Relaxed structures from a DFT study of a free-standing (100) film of 8 cation layers cut from tetragonal (P42/nmc) HfO2; indexed on a 3.6 × 3.6 × 5.2 Å cell, with 3 × (O replaced by 2 F) on each face per 37 Å² cell

They can include metastable forms, forms that only their symmetry keeps from distorting, and reference structures, such as a clean host or a free molecule. Many lattices were held, and may come from another functional. Learned potentials proposed many of the starting structures, and made any amorphous part.

A film (12 F, 16 Hf and 26 O atoms), relaxed in r2SCAN+rVV10:
54
Lattice="5.1571 0 0 0 7.1306 0 0 0 30.6" pbc="T T F"
F 2.653 7.087 7.004
F 2.358 3.568 7.086
F 0.454 0.687 8.722
F 0.221 3.073 8.676
F 3.641 5.273 8.687
Hf 2.398 7.022 8.856
Hf 2.21 3.673 8.956
O 2.982 1.791 9.255
O 1.237 5.444 9.384
Hf 4.744 1.829 10.347
O 3.741 6.907 10.623
O 3.603 3.733 10.681
F 1.164 0.419 10.946
O 1.01 3.298 10.941
Hf 5.048 5.198 10.864
O 4.181 1.714 12.329
O 1.428 5.429 12.321
Hf 2.492 3.571 12.538
Hf 2.674 0.03 12.555
O 3.989 5.319 12.667
O 1.731 1.756 12.965
O 1.063 3.675 14.238
O 3.69 0.074 14.313
Hf 0.03 1.778 14.27
O 3.669 3.433 14.303
Hf 5.155 5.388 14.373
O 1.107 7.052 14.383
Hf 2.605 3.538 16.031
Hf 2.574 0.053 16.128
O 4.17 1.7 16.118
O 1.528 1.833 16.058
O 1.544 5.3 16.131
O 4.07 5.377 16.097
O 3.583 3.451 17.818
Hf 5.143 5.378 17.834
O 1.033 7.097 17.793
O 3.631 0.069 17.963
Hf 5.122 1.793 18
O 1.015 3.63 18.013
O 1.588 1.719 19.427
O 4.018 5.223 19.528
Hf 2.531 3.524 19.573
Hf 2.615 0.018 19.733
O 4.062 1.943 19.82
O 1.483 5.404 19.88
F 0.776 3.37 21.215
Hf 5.113 5.423 21.331
F 1.01 0.189 21.413
O 3.778 6.968 21.396
F 3.549 3.924 21.523
Hf 4.564 1.733 21.904
F 2.767 1.881 22.501
F 0.265 5.178 23.18
F 0.222 1.774 23.596

A film (12 F, 16 Hf and 26 O atoms), relaxed in r2SCAN+rVV10:
54
Lattice="5.1571 0 0 0 7.1306 0 0 0 30.6" pbc="T T F"
F 2.667 3.453 7.016
F 2.691 7.034 7.074
F 3.835 5.228 8.635
F 0.52 0.431 8.682
F 0.61 2.827 8.745
Hf 2.58 3.561 8.879
Hf 2.484 6.906 8.936
O 3.231 1.681 9.243
O 1.441 5.178 9.378
Hf 4.977 1.62 10.345
O 3.866 6.82 10.597
O 4.042 3.691 10.74
F 1.495 2.948 10.92
Hf 0.153 5.387 10.907
O 1.276 0.204 10.997
O 1.729 5.129 12.187
O 4.253 1.582 12.281
Hf 2.737 7.077 12.519
Hf 2.931 3.513 12.62
O 4.202 5.468 12.763
O 1.898 1.818 13.098
Hf 0.222 1.692 14.203
O 4.252 3.386 14.179
O 1.405 6.809 14.155
O 3.971 0.169 14.512
O 1.59 3.873 14.536
Hf 0.043 5.282 14.585
Hf 2.555 0.098 16.017
O 1.008 1.506 16.067
O 3.785 5.211 16.091
O 3.503 1.993 16.423
Hf 2.376 3.687 16.4
O 1.194 5.701 16.448
O 0.7 3.562 17.504
O 3.554 7.043 17.84
Hf 4.824 1.866 17.982
Hf 5.018 5.433 18.083
O 3.502 3.796 18.321
O 0.871 0.251 18.416
O 1.322 5.175 19.605
F 1.101 2.433 19.682
Hf 2.446 7.121 19.696
O 3.713 1.688 19.863
O 3.89 5.688 20.004
Hf 2.778 3.759 20.257
O 1.156 0.201 21.223
O 4.523 3.698 21.36
Hf 0.016 1.818 21.721
Hf 0.113 5.604 21.666
F 1.985 2.554 21.857
F 2.077 4.95 21.92
F 3.917 0.149 21.963
F 5.061 5.479 23.528
F 5.083 1.921 23.584
